Relaxed structures from a DFT study of F on N's site at the coherent twin boundary through the cations on (111) in TiN (Fm-3m)

They can include metastable forms and reference structures, such as a clean host or a free molecule. Learned potentials proposed many of the starting structures, and made any amorphous part.

A guest at one site (FN125Ti126), relaxed in r2SCAN:
252
Lattice="8.9782 0 0 -4.4891 7.7754 0 0 0 34.3876" pbc="T T T"
Ti 1.49 0.86 1.145
Ti 4.489 0.871 1.141
Ti 7.488 0.86 1.145
Ti 0 3.46 1.13
Ti 2.999 3.452 1.141
Ti 5.98 3.452 1.141
Ti -1.493 6.045 1.13
Ti 1.493 6.045 1.13
Ti 4.489 6.055 1.145
N 0 1.73 2.358
N 2.999 1.732 2.354
N 5.979 1.732 2.354
N -1.493 4.321 2.356
N 1.493 4.321 2.356
N 4.489 4.312 2.354
N -2.991 6.911 2.358
N 0 6.908 2.356
N 2.991 6.911 2.358
Ti 0 0 3.597
Ti 2.989 0.017 3.558
Ti 5.989 0.017 3.558
Ti 1.51 2.58 3.558
Ti 4.489 2.592 3.599
Ti 7.469 2.58 3.558
Ti 0 5.184 3.628
Ti 3.01 5.178 3.558
Ti 5.969 5.178 3.558
N 1.492 0.861 4.829
N 4.489 0.861 4.82
N 7.486 0.861 4.829
N 0 3.476 4.791
N 2.99 3.457 4.82
N 5.988 3.457 4.82
N -1.479 6.037 4.791
N 1.479 6.037 4.791
N 4.489 6.053 4.829
Ti 0 1.887 5.918
Ti -2.855 6.832 5.918
Ti 2.855 6.832 5.918
Ti 2.978 1.72 6.05
Ti 6 1.72 6.05
Ti 4.489 4.336 6.05
Ti -1.509 4.312 6.053
Ti 1.509 4.312 6.053
Ti 0 6.926 6.053
F 0 0 7.12
N -1.476 2.567 7.242
N 1.476 2.567 7.242
N 4.489 2.592 7.228
N -3.004 5.214 7.242
N 0 5.184 7.231
N 3.004 5.214 7.242
N -1.528 7.77 7.242
N 1.528 7.77 7.242
Ti 4.489 0.869 8.53
Ti 0 3.453 8.528
Ti 2.997 3.453 8.53
Ti 5.981 3.453 8.53
Ti -1.499 6.049 8.528
Ti 1.499 6.049 8.528
Ti 1.586 0.916 8.631
Ti 7.392 0.916 8.631
Ti 4.489 5.944 8.631
N 0 0 9.709
N 3.006 0.005 9.843
N 5.973 0.005 9.843
N 1.507 2.6 9.843
N 4.489 2.592 9.841
N 7.471 2.6 9.843
N 0 5.184 9.824
N 2.991 5.17 9.843
N 5.987 5.17 9.843
Ti 0 1.704 10.997
Ti 3.002 1.733 11.036
Ti 5.976 1.733 11.036
Ti -1.502 4.316 11.017
Ti 1.502 4.316 11.017
Ti 4.489 4.309 11.036
Ti -3.013 6.923 10.997
Ti 0 6.919 11.017
Ti 3.013 6.923 10.997
N 1.495 0.863 12.24
N 4.489 0.863 12.25
N 7.484 0.863 12.24
N 0 3.455 12.235
N 2.992 3.456 12.25
N 5.986 3.456 12.25
N -1.497 6.048 12.235
N 1.497 6.048 12.235
N 4.489 6.049 12.24
Ti 0 0 13.482
Ti -1.493 2.595 13.478
Ti 1.493 2.595 13.478
Ti 4.489 2.592 13.48
Ti -2.988 5.185 13.478
Ti 0 5.184 13.493
Ti 2.988 5.185 13.478
Ti -1.495 7.771 13.478
Ti 1.495 7.771 13.478
N 0 1.726 14.689
N 2.991 1.727 14.69
N 5.987 1.727 14.69
N -1.497 4.319 14.689
N 1.497 4.319 14.689
N 4.489 4.321 14.69
N -2.994 6.912 14.689
N 0 6.913 14.689
N 2.994 6.912 14.689
Ti 1.496 0.864 15.906
Ti 4.489 0.862 15.906
Ti 7.482 0.864 15.906
Ti 0 3.456 15.897
Ti 2.991 3.457 15.906
Ti 5.987 3.457 15.906
Ti -1.496 6.048 15.897
Ti 1.496 6.048 15.897
Ti 4.489 6.048 15.906
N 0 0 17.129
N -1.495 2.592 17.129
N 1.495 2.592 17.129
N 4.489 2.592 17.129
N -2.992 5.184 17.129
N 0 5.184 17.129
N 2.992 5.184 17.129
N -1.497 7.774 17.129
N 1.497 7.774 17.129
Ti 0 1.728 18.353
Ti 2.994 1.729 18.354
Ti 5.984 1.729 18.354
Ti -1.498 4.319 18.356
Ti 1.498 4.319 18.356
Ti 4.489 4.318 18.354
Ti -2.993 6.912 18.353
Ti 0 6.913 18.356
Ti 2.993 6.912 18.353
N 1.497 0.864 19.567
N 4.489 0.864 19.568
N 7.481 0.864 19.567
N 0 3.456 19.567
N 2.993 3.456 19.568
N 5.985 3.456 19.568
N -1.496 6.047 19.567
N 1.496 6.047 19.567
N 4.489 6.047 19.567
Ti 0 0 20.78
Ti -1.495 2.591 20.779
Ti 1.495 2.591 20.779
Ti 4.489 2.592 20.777
Ti -2.992 5.185 20.779
Ti 0 5.184 20.778
Ti 2.992 5.185 20.779
Ti -1.497 7.774 20.779
Ti 1.497 7.774 20.779
N 0 1.728 22.017
N 2.993 1.728 22.017
N 5.985 1.728 22.017
N -1.497 4.319 22.017
N 1.497 4.319 22.017
N 4.489 4.319 22.017
N -2.992 6.911 22.017
N 0 6.912 22.017
N 2.992 6.911 22.017
Ti 1.496 0.864 23.236
Ti 4.489 0.864 23.239
Ti 7.482 0.864 23.236
Ti 0 3.455 23.238
Ti 2.993 3.456 23.239
Ti 5.986 3.456 23.239
Ti -1.497 6.048 23.238
Ti 1.497 6.048 23.238
Ti 4.489 6.048 23.236
N 0 0 24.423
N 2.992 0 24.422
N 5.986 0 24.422
N -1.496 2.591 24.422
N 1.496 2.591 24.422
N 4.489 2.592 24.423
N -2.993 5.184 24.422
N 0 5.184 24.422
N 2.993 5.184 24.422
Ti 0 1.728 25.714
Ti 2.993 1.728 25.714
Ti 5.986 1.728 25.714
Ti -1.496 4.32 25.714
Ti 1.496 4.32 25.714
Ti 4.489 4.32 25.714
Ti -2.992 6.911 25.714
Ti 0 6.911 25.714
Ti 2.992 6.911 25.714
N 0 0 27.008
N 2.993 0 27.008
N 5.985 0 27.008
N -1.497 2.592 27.008
N 1.497 2.592 27.008
N 4.489 2.592 27.009
N -2.993 5.183 27.008
N 0 5.184 27.009
N 2.993 5.183 27.008
Ti 1.496 0.864 28.199
Ti 4.489 0.865 28.2
Ti 7.482 0.864 28.199
Ti 0 3.454 28.199
Ti 2.994 3.455 28.2
Ti 5.985 3.455 28.2
Ti -1.498 6.048 28.199
Ti 1.498 6.048 28.199
Ti 4.489 6.047 28.199
N 0 1.728 29.417
N 2.992 1.728 29.416
N 5.986 1.728 29.416
N -1.496 4.32 29.415
N 1.496 4.32 29.415
N 4.489 4.32 29.416
N -2.992 6.911 29.417
N 0 6.911 29.415
N 2.992 6.911 29.417
Ti 0 0 30.648
Ti 4.489 2.592 30.645
Ti 2.994 0.003 30.651
Ti 5.984 0.003 30.651
Ti 1.499 2.592 30.651
Ti 7.479 2.592 30.651
Ti 0 5.184 30.654
Ti 2.994 5.181 30.651
Ti 5.984 5.181 30.651
N 1.495 0.863 31.866
N 4.489 0.863 31.867
N 7.483 0.863 31.866
N 0 3.454 31.865
N 2.992 3.456 31.867
N 5.986 3.456 31.867
N -1.498 6.048 31.865
N 1.498 6.048 31.865
N 4.489 6.049 31.866
Ti 0 1.731 33.082
Ti 2.992 1.727 33.082
Ti 5.986 1.727 33.082
Ti -1.491 4.323 33.087
Ti 1.491 4.323 33.087
Ti 4.489 4.321 33.082
Ti -2.99 6.91 33.082
Ti 0 6.906 33.087
Ti 2.99 6.91 33.082
N 0 0 34.3
N 2.993 0.002 34.307
N 5.985 0.002 34.307
N 1.499 2.591 34.307
N 4.489 2.592 34.301
N 7.48 2.591 34.307
N 0 5.184 34.303
N 2.995 5.182 34.307
N 5.984 5.182 34.307

A guest at one site (FN125Ti126), relaxed in r2SCAN:
252
Lattice="8.9782 0 0 -4.4891 7.7754 0 0 0 34.3876" pbc="T T T"
Ti 4.484 0.886 1.117
Ti 7.487 0.886 1.117
Ti -0.016 3.44 1.117
Ti 3.009 3.44 1.117
Ti -1.518 6.041 1.117
Ti 4.511 6.041 1.117
Ti 1.496 0.864 1.179
Ti 5.985 3.456 1.167
Ti 1.496 6.048 1.173
N 1.496 4.338 2.346
N 0.016 6.902 2.346
N 2.976 6.902 2.346
N 0.011 1.722 2.385
N 2.982 1.722 2.385
N 5.985 1.726 2.359
N -1.495 4.321 2.359
N 4.487 4.321 2.359
N -2.993 6.924 2.385
Ti 1.496 2.75 3.483
Ti -1.359 7.696 3.483
Ti 4.352 7.696 3.483
Ti 5.985 0.027 3.603
Ti -1.48 2.583 3.58
Ti 4.473 2.583 3.58
Ti -2.993 5.202 3.58
Ti -0.023 5.17 3.603
Ti 3.016 5.17 3.603
F 1.496 0.864 4.825
N 4.453 0.866 4.824
N 7.518 0.866 4.824
N 0.016 3.423 4.824
N 2.977 3.423 4.824
N 5.985 3.456 4.812
N 1.496 6.048 4.822
N -1.516 6.077 4.824
N 4.509 6.077 4.824
Ti 5.985 1.701 6.007
Ti -1.473 4.333 6.007
Ti 1.496 4.304 6.042
Ti 4.466 4.333 6.007
Ti -0.013 6.919 6.042
Ti 3.006 6.919 6.042
Ti -0.139 1.808 6.161
Ti 3.132 1.808 6.161
Ti -2.993 6.751 6.161
N 0.013 0.008 7.215
N 2.98 0.008 7.215
N 1.496 2.577 7.215
N 0.001 5.184 7.235
N 2.991 5.184 7.235
N 1.496 7.774 7.235
N 4.509 2.603 7.256
N 7.462 2.603 7.256
N 5.985 5.16 7.256
Ti 1.496 0.864 8.509
Ti 5.985 3.456 8.523
Ti 1.496 6.048 8.522
Ti 4.495 0.851 8.553
Ti 7.476 0.851 8.553
Ti 0.009 3.467 8.553
Ti 2.984 3.467 8.553
Ti -1.482 6.049 8.553
Ti 4.475 6.049 8.553
N 0.002 0.001 9.825
N 2.99 0.001 9.825
N -1.495 2.591 9.834
N 1.496 2.589 9.825
N 4.488 2.591 9.834
N -2.993 5.185 9.834
N 0.004 5.186 9.829
N 2.989 5.186 9.829
N 1.496 7.771 9.829
Ti 0.001 1.727 11.017
Ti 2.992 1.727 11.017
Ti 5.985 1.734 11.02
Ti -1.502 4.316 11.02
Ti 1.496 4.326 11.025
Ti 4.495 4.316 11.02
Ti -2.993 6.913 11.017
Ti 0.006 6.908 11.025
Ti 2.987 6.908 11.025
N 1.496 0.864 12.236
N 4.488 0.864 12.237
N 7.483 0.864 12.237
N 0 3.455 12.237
N 2.992 3.455 12.237
N 5.985 3.456 12.242
N -1.497 6.048 12.237
N 1.496 6.048 12.242
N 4.49 6.048 12.237
Ti 0.001 0.001 13.476
Ti 2.992 0.001 13.476
Ti 5.985 -0.001 13.473
Ti -1.497 2.592 13.472
Ti 1.496 2.591 13.476
Ti 4.489 2.592 13.472
Ti -2.993 5.183 13.472
Ti 0.001 5.184 13.473
Ti 2.992 5.184 13.473
N -0.001 1.728 14.687
N 2.993 1.728 14.687
N 5.985 1.728 14.688
N -1.496 4.32 14.688
N 1.496 4.32 14.688
N 4.489 4.32 14.688
N -2.993 6.911 14.687
N 0 6.911 14.688
N 2.993 6.911 14.688
Ti 1.496 0.864 15.903
Ti 4.488 0.864 15.903
Ti 7.483 0.864 15.903
Ti 0 3.455 15.903
Ti 2.992 3.455 15.903
Ti 5.985 3.456 15.905
Ti -1.497 6.048 15.903
Ti 1.496 6.048 15.904
Ti 4.49 6.048 15.903
N 0 0 17.126
N 2.993 0 17.126
N 5.985 0 17.126
N -1.496 2.592 17.126
N 1.496 2.592 17.126
N 4.489 2.592 17.126
N -2.993 5.184 17.126
N 0 5.183 17.126
N 2.993 5.183 17.126
Ti -0.001 1.728 18.349
Ti 2.993 1.728 18.349
Ti 5.985 1.727 18.349
Ti -1.496 4.32 18.349
Ti 4.489 4.32 18.349
Ti -2.993 6.911 18.349
Ti 1.496 4.32 18.35
Ti 0 6.911 18.35
Ti 2.993 6.911 18.35
N 1.496 0.864 19.565
N 4.489 0.864 19.565
N 7.482 0.864 19.565
N 0 3.456 19.565
N 2.993 3.456 19.565
N 5.985 3.456 19.565
N -1.496 6.048 19.565
N 1.496 6.048 19.565
N 4.489 6.048 19.565
Ti 0 0 20.779
Ti 2.993 0 20.779
Ti 5.985 0 20.778
Ti -1.496 2.591 20.778
Ti 1.496 2.592 20.779
Ti 4.488 2.591 20.778
Ti -2.993 5.184 20.778
Ti 0 5.183 20.778
Ti 2.993 5.183 20.778
N 0 1.728 22.015
N 2.993 1.728 22.015
N 5.985 1.728 22.015
N -1.496 4.32 22.015
N 1.496 4.32 22.015
N 4.489 4.32 22.015
N -2.993 6.912 22.015
N 0 6.911 22.015
N 2.993 6.911 22.015
Ti 1.496 0.864 23.233
Ti 4.489 0.864 23.234
Ti 7.482 0.864 23.234
Ti 0 3.456 23.234
Ti 2.993 3.456 23.234
Ti 5.985 3.456 23.232
Ti -1.496 6.047 23.234
Ti 1.496 6.048 23.234
Ti 4.489 6.047 23.234
N 0 0 24.421
N 2.992 0 24.421
N 5.985 0 24.421
N -1.497 2.592 24.421
N 1.496 2.591 24.421
N 4.489 2.592 24.421
N -2.993 5.183 24.421
N 0 5.184 24.421
N 2.992 5.184 24.421
Ti 0 1.728 25.714
Ti 2.992 1.728 25.714
Ti 5.985 1.728 25.714
Ti -1.496 4.32 25.714
Ti 1.496 4.319 25.714
Ti 4.489 4.32 25.714
Ti -2.993 6.912 25.714
Ti 0 6.912 25.714
Ti 2.993 6.912 25.714
N 2.994 -0.001 27.008
N 5.985 0 27.006
N 8.977 -0.001 27.008
N -1.497 2.592 27.007
N 1.496 2.593 27.008
N 4.489 2.592 27.007
N -2.993 5.183 27.007
N 0 5.184 27.006
N 2.993 5.184 27.006
Ti 1.496 0.864 28.189
Ti 4.491 0.866 28.196
Ti 7.48 0.866 28.196
Ti -0.003 3.457 28.196
Ti 2.995 3.457 28.196
Ti 5.985 3.456 28.195
Ti -1.497 6.045 28.196
Ti 1.496 6.048 28.192
Ti 4.49 6.045 28.196
N 0.003 1.726 29.413
N 2.99 1.726 29.413
N 5.985 1.727 29.413
N -1.495 4.32 29.413
N 1.496 4.318 29.413
N 4.488 4.32 29.413
N -2.993 6.914 29.413
N -0.001 6.912 29.413
N 2.994 6.912 29.413
Ti -1.497 2.592 30.646
Ti 4.49 2.592 30.646
Ti -2.993 5.183 30.646
Ti 1.496 2.595 30.652
Ti 0.002 5.185 30.652
Ti 2.991 5.185 30.652
Ti -1.494 7.774 30.652
Ti 1.496 7.773 30.652
Ti 4.486 7.774 30.652
N 1.496 0.864 31.856
N 4.489 0.866 31.865
N 7.482 0.866 31.865
N -0.002 3.455 31.865
N 2.994 3.455 31.865
N 5.985 3.456 31.862
N -1.498 6.046 31.865
N 1.496 6.048 31.86
N 4.491 6.046 31.865
Ti 0.008 1.723 33.081
Ti 2.985 1.723 33.081
Ti 5.985 1.729 33.082
Ti -1.497 4.319 33.082
Ti 1.496 4.325 33.069
Ti 4.49 4.319 33.082
Ti -2.993 6.921 33.081
Ti 0.005 6.909 33.069
Ti 2.988 6.909 33.069
N 0.001 0 34.303
N 2.992 0 34.303
N 1.496 2.591 34.303
N 4.496 2.596 34.297
N 7.475 2.596 34.297
N 0.005 5.186 34.305
N 2.988 5.186 34.305
N 5.985 5.175 34.297
N 1.496 7.77 34.305

A guest at one site (FN125Ti126), relaxed in r2SCAN:
252
Lattice="8.9782 0 0 -4.4891 7.7754 0 0 0 34.3876" pbc="T T T"
Ti 1.362 0.786 1.032
Ti 4.623 0.786 1.032
Ti 2.993 3.611 1.032
Ti 7.482 0.884 1.166
Ti 0.016 3.447 1.151
Ti 5.97 3.447 1.151
Ti 1.479 6.038 1.166
Ti 4.506 6.038 1.166
Ti -1.496 6.066 1.151
N 0.033 1.728 2.367
F 2.993 1.728 2.37
N 5.953 1.728 2.367
N -1.496 4.32 2.368
N 1.513 4.292 2.367
N 4.473 4.292 2.367
N -2.977 6.94 2.367
N -0.016 6.94 2.367
N 2.993 6.911 2.374
Ti 0.02 0.011 3.585
Ti 5.966 0.011 3.585
Ti 7.482 2.569 3.573
Ti 0.02 5.195 3.573
Ti 2.993 5.161 3.585
Ti 5.966 5.195 3.573
Ti 1.359 2.671 3.698
Ti 4.626 2.671 3.698
Ti -1.496 7.617 3.698
N 1.504 0.868 4.812
N 4.481 0.868 4.812
N 7.482 0.865 4.831
N 2.993 3.447 4.812
N -0.014 3.464 4.841
N 6 3.464 4.841
N -1.496 6.031 4.841
N 1.495 6.047 4.831
N 4.49 6.047 4.831
Ti 2.993 1.728 6.012
Ti -1.496 4.32 6.005
Ti 2.993 6.911 6.026
Ti 0.003 1.712 6.074
Ti 5.982 1.712 6.074
Ti 1.511 4.325 6.074
Ti 4.474 4.325 6.074
Ti -3.004 6.922 6.074
Ti 0.012 6.922 6.074
N 2.993 0 7.243
N -1.496 2.592 7.244
N 1.496 2.592 7.243
N 4.489 2.592 7.243
N -2.993 5.184 7.244
N 0 5.184 7.244
N 2.993 5.189 7.251
N 1.501 7.772 7.251
N 4.484 7.772 7.251
Ti 1.503 0.868 8.54
Ti 4.483 0.868 8.54
Ti 7.482 0.863 8.54
Ti 2.993 3.449 8.54
Ti -0.006 3.459 8.545
Ti 5.991 3.459 8.545
Ti -1.496 6.041 8.545
Ti 1.497 6.048 8.54
Ti 4.488 6.048 8.54
N 5.986 0 9.834
N 8.977 0 9.834
N 1.494 2.593 9.83
N 4.491 2.593 9.83
N 7.482 2.589 9.831
N 0.003 5.185 9.831
N 2.993 5.184 9.834
N 5.983 5.185 9.831
N -1.496 7.773 9.83
Ti 0 1.728 11.012
Ti 2.993 1.728 11.025
Ti 5.985 1.728 11.012
Ti -1.496 4.32 11.02
Ti 1.496 4.319 11.012
Ti 4.489 4.319 11.012
Ti -2.992 6.912 11.012
Ti 0 6.912 11.012
Ti 2.993 6.911 11.025
N 1.495 0.863 12.237
N 4.49 0.863 12.237
N 7.482 0.865 12.238
N 0.001 3.455 12.237
N 2.993 3.457 12.237
N 5.985 3.455 12.237
N -1.496 6.048 12.237
N 1.495 6.047 12.238
N 4.49 6.047 12.238
Ti 0.001 0.001 13.475
Ti 5.984 0.001 13.475
Ti 1.495 2.592 13.475
Ti 4.49 2.592 13.475
Ti 7.482 2.59 13.476
Ti 0.002 5.185 13.476
Ti 2.993 5.182 13.475
Ti 5.984 5.185 13.476
Ti -1.496 7.774 13.475
N 0 1.728 14.687
N 2.993 1.728 14.684
N 5.985 1.728 14.687
N -1.496 4.32 14.684
N 1.496 4.319 14.687
N 4.489 4.319 14.687
N -2.992 6.911 14.687
N 0 6.911 14.687
N 2.993 6.911 14.684
Ti 1.497 0.864 15.898
Ti 4.489 0.864 15.898
Ti 7.482 0.863 15.9
Ti -0.001 3.456 15.899
Ti 2.993 3.455 15.898
Ti 5.987 3.456 15.899
Ti -1.496 6.046 15.899
Ti 1.497 6.048 15.9
Ti 4.488 6.048 15.9
N 0 0 17.125
N 2.993 0 17.124
N 5.986 0 17.125
N -1.496 2.592 17.124
N 1.497 2.592 17.124
N 4.489 2.592 17.124
N -2.992 5.183 17.124
N 0 5.183 17.124
N 2.993 5.184 17.125
Ti 0 1.728 18.349
Ti 5.986 1.728 18.349
Ti 1.496 4.32 18.349
Ti 4.489 4.32 18.349
Ti -2.993 6.911 18.349
Ti 0 6.911 18.349
Ti 2.993 1.728 18.351
Ti -1.496 4.32 18.35
Ti 2.993 6.911 18.35
N 1.496 0.864 19.562
N 4.489 0.864 19.562
N 7.482 0.864 19.562
N 0 3.456 19.562
N 2.993 3.456 19.562
N 5.985 3.456 19.562
N -1.496 6.048 19.562
N 1.496 6.048 19.562
N 4.489 6.048 19.562
Ti 0 0 20.774
Ti 2.993 0 20.773
Ti 5.985 0 20.774
Ti -1.496 2.592 20.773
Ti 1.496 2.592 20.773
Ti 4.489 2.592 20.773
Ti -2.993 5.184 20.773
Ti 0 5.184 20.773
Ti 2.993 5.183 20.774
N 0 1.728 22.012
N 2.993 1.728 22.012
N 5.985 1.728 22.012
N -1.496 4.32 22.012
N 1.496 4.32 22.012
N 4.489 4.32 22.012
N -2.993 6.911 22.012
N 0 6.911 22.012
N 2.993 6.911 22.012
Ti 1.496 0.864 23.233
Ti 4.49 0.864 23.233
Ti 7.482 0.864 23.233
Ti 0.001 3.455 23.232
Ti 2.993 3.457 23.233
Ti 5.985 3.455 23.232
Ti -1.496 6.048 23.232
Ti 1.497 6.048 23.233
Ti 4.489 6.048 23.233
N 0.001 0.001 24.417
N 2.993 -0.001 24.416
N 5.985 0.001 24.417
N -1.496 2.592 24.417
N 1.496 2.592 24.416
N 4.49 2.592 24.416
N -2.993 5.183 24.417
N 0 5.183 24.417
N 2.993 5.183 24.417
Ti 0 1.729 25.708
Ti 2.993 1.728 25.707
Ti 5.986 1.729 25.708
Ti -1.496 4.32 25.705
Ti 1.496 4.32 25.708
Ti 4.49 4.32 25.708
Ti -2.992 6.911 25.708
Ti 0 6.911 25.708
Ti 2.993 6.911 25.708
N 0.001 0.001 27.003
N 2.993 0.001 27.001
N 5.984 0.001 27.003
N -1.496 2.591 27.003
N 1.497 2.591 27.001
N 4.488 2.591 27.001
N -2.993 5.184 27.003
N 0 5.184 27.003
N 2.993 5.182 27.003
Ti 1.496 0.864 28.192
Ti 4.49 0.864 28.192
Ti 7.482 0.856 28.199
Ti 0 3.456 28.19
Ti 2.993 3.456 28.192
Ti 5.986 3.456 28.19
Ti -1.496 6.047 28.19
Ti 1.503 6.051 28.199
Ti 4.482 6.051 28.199
N 0 1.73 29.412
N 2.993 1.728 29.404
N 5.985 1.73 29.412
N -1.496 4.32 29.405
N 1.494 4.318 29.412
N 4.491 4.318 29.412
N -2.991 6.91 29.412
N -0.002 6.91 29.412
N 2.993 6.911 29.405
Ti 2.993 0.009 30.649
Ti -1.496 2.596 30.646
Ti 1.504 2.588 30.649
Ti 4.482 2.588 30.649
Ti -2.989 5.182 30.646
Ti -0.004 5.182 30.646
Ti 2.993 5.195 30.634
Ti 1.506 7.77 30.634
Ti 4.479 7.77 30.634
N 1.498 0.865 31.86
N 4.488 0.865 31.86
N 7.482 0.86 31.862
N -0.007 3.46 31.855
N 2.993 3.454 31.86
N 5.993 3.46 31.855
N -1.496 6.039 31.855
N 1.5 6.05 31.862
N 4.485 6.05 31.862
Ti 0.005 1.746 33.058
Ti 2.993 1.728 33.113
Ti 5.98 1.746 33.058
Ti -1.496 4.32 33.098
Ti 1.483 4.306 33.058
Ti 4.503 4.306 33.058
Ti -2.974 6.907 33.058
Ti -0.019 6.907 33.058
Ti 2.993 6.911 33.116
N 2.993 0.011 34.325
N -1.496 2.592 34.306
N 1.506 2.586 34.325
N 4.479 2.586 34.325
N -2.992 5.183 34.306
N -0.001 5.183 34.306
N 2.993 5.204 34.291
N 1.514 7.765 34.291
N 4.472 7.765 34.291
